Relaxed surfaces of Cs2KYH6 (Fm-3m)

Miller indices refer to the conventional cell with roughly a = 9.8 Å. A slab's termination, or an adsorbate's site, needn't be the most stable one. Unless it was free, the lattice is the bulk crystal's, which may come from another functional.

A (110) slab (8 Cs, 24 H, 4 K and 4 Y atoms), relaxed in r2SCAN:
40
Lattice="6.8123 0 0 0 9.6341 0 0 0 29.671" pbc="T T F"
H 1.77 0 8.565
H 5.042 0 8.565
Y 0 0 9.713
K 0 4.817 9.806
Cs 3.406 2.102 9.86
H 0 2.201 9.879
H 0 7.433 9.879
Cs 3.406 7.532 9.86
H 1.442 0 11.408
H 5.37 0 11.408
H 1.936 4.817 11.428
H 4.876 4.817 11.428
Y 3.406 4.817 13.029
Cs 0 2.329 13.143
H 3.406 2.645 13.107
H 3.406 6.99 13.107
Cs 0 7.305 13.143
K 3.406 0 13.259
H 1.844 4.817 14.531
H 4.968 4.817 14.531
H 1.562 0 15.14
H 5.251 0 15.14
K 0 4.817 16.412
Cs 3.406 2.488 16.528
Cs 3.406 7.146 16.528
Y 0 0 16.643
H 0 2.172 16.564
H 0 7.462 16.564
H 1.47 0 18.243
H 5.342 0 18.243
H 1.964 4.817 18.263
H 4.848 4.817 18.263
H 3.406 2.616 19.792
Cs 0 2.715 19.811
Cs 0 6.919 19.811
H 3.406 7.018 19.792
K 3.406 0 19.865
Y 3.406 4.817 19.958
H 1.636 4.817 21.106
H 5.177 4.817 21.106

A (111) slab (12 Cs, 36 H, 6 K and 6 Y atoms), relaxed in r2SCAN:
60
Lattice="6.8123 0 0 0 11.7993 0 0 0 33.0668" pbc="T T F"
K 0 3.904 8.381
H 1.876 4.883 9.609
H 4.936 4.883 9.609
H 0 1.843 9.734
Cs 0 8.155 9.742
H 3.406 7.705 9.76
Cs 3.406 1.715 9.904
H 1.599 10.952 9.897
H 5.213 10.952 9.897
Y 3.406 5.853 10.823
Y 0 0.052 10.992
H 1.841 6.703 12.101
H 4.971 6.703 12.101
H 3.406 4.11 12.163
Cs 3.406 9.781 12.185
H 0 10.055 12.23
H 1.509 0.977 12.277
H 5.304 0.977 12.277
Cs 0 3.949 12.441
K 0 7.862 13.744
K 3.406 1.973 13.824
Cs 3.406 5.914 15.086
Cs 0 11.786 15.144
H 1.535 3.062 15.281
H 5.277 3.062 15.281
H 0 5.702 15.267
H 1.866 8.939 15.279
H 4.946 8.939 15.279
H 3.406 11.63 15.322
Y 0 3.933 16.533
Y 3.406 9.833 16.533
H 3.406 8.035 17.745
H 0 2.164 17.8
H 1.535 4.805 17.786
H 5.277 4.805 17.786
H 1.866 10.727 17.788
H 4.946 10.727 17.788
Cs 0 7.88 17.923
Cs 3.406 1.952 17.981
K 3.406 5.893 19.243
K 0 0.004 19.323
Cs 0 3.917 20.626
H 1.509 6.889 20.79
H 5.304 6.889 20.79
H 0 9.61 20.837
H 3.406 3.757 20.904
Cs 3.406 9.885 20.882
H 1.841 1.164 20.965
H 4.971 1.164 20.965
Y 0 7.814 22.075
Y 3.406 2.013 22.244
Cs 3.406 6.152 23.163
H 1.599 8.714 23.17
H 5.213 8.714 23.17
H 3.406 0.161 23.307
H 0 6.024 23.333
Cs 0 11.511 23.325
H 1.876 2.983 23.458
H 4.936 2.983 23.458
K 0 3.962 24.686

A (100) slab (6 Cs, 18 H, 3 K and 3 Y atoms), relaxed in r2SCAN:
30
Lattice="6.8123 0 0 0 6.8123 0 0 0 30.8312" pbc="T T F"
H 0 0 8.351
Cs 3.406 0 8.51
Y 0 0 10.517
H 1.637 1.45 10.63
H 5.175 1.45 10.63
H 1.637 5.362 10.63
H 5.175 5.362 10.63
K 3.406 3.406 10.733
H 0 0 12.714
Cs 3.406 0 13.027
Cs 0 3.406 12.978
H 3.406 3.406 13.256
K 0 0 15.416
H 1.865 1.878 15.416
H 4.948 1.878 15.416
Y 3.406 3.406 15.416
H 1.865 4.935 15.416
H 4.948 4.935 15.416
H 3.406 3.406 17.576
Cs 3.406 0 17.805
Cs 0 3.406 17.853
H 0 0 18.117
K 3.406 3.406 20.098
H 1.637 1.45 20.201
H 5.175 1.45 20.201
H 1.637 5.362 20.201
H 5.175 5.362 20.201
Y 0 0 20.314
Cs 3.406 0 22.321
H 0 0 22.48

A (210) slab (10 Cs, 30 H, 5 K and 5 Y atoms), relaxed in r2SCAN with the first 20 atoms held:
50
Lattice="9.6341 0 0 -4.8171 10.7713 0 0 0 27.9119" pbc="T T F"
H 4.817 9.8 12.076
K 0 4.309 12.287
H 2.644 4.309 12.287
Y 4.817 4.309 12.287
H 6.99 4.309 12.287
H 0 9.589 12.499
H 4.817 6.252 13.259
Cs 2.409 1.077 13.365
Cs 7.226 1.077 13.365
H 0 6.674 13.47
H 4.817 3.337 14.231
H -2.173 8.617 14.442
Y 0 8.617 14.442
H 2.173 8.617 14.442
K 4.817 8.617 14.442
H 0 3.126 14.653
H 0 10.56 15.413
Cs -2.409 5.386 15.519
Cs 2.409 5.386 15.519
H 0 0.211 15.624
H 0 1.437 8.467
Cs 2.175 3.357 9.3
Cs 7.459 3.357 9.3
H 4.817 8.711 9.459
H 0 5.51 9.887
Y 4.817 10.755 10.068
K 4.817 0.012 10.241
H 2.207 0.105 10.171
H 7.427 0.105 10.171
H 4.817 5.198 10.316
H 4.817 2.393 11.222
Cs -2.543 7.483 11.16
Cs 2.543 7.483 11.16
H 0 1.846 11.253
H 2.178 2.045 16.453
H 7.457 2.045 16.453
H 0 7.719 16.491
Y 0 2.2 16.632
K 4.817 2.278 16.558
H 4.817 7.357 16.756
H 0 4.251 17.278
H 4.817 4.745 17.43
Cs -2.647 9.781 17.56
Cs 2.647 9.781 17.56
H 0 0.965 18.367
Y 4.817 6.496 18.649
K 0 6.153 18.85
H -2.723 6.356 19.147
H 2.723 6.356 19.147
H 4.817 8.527 19.099
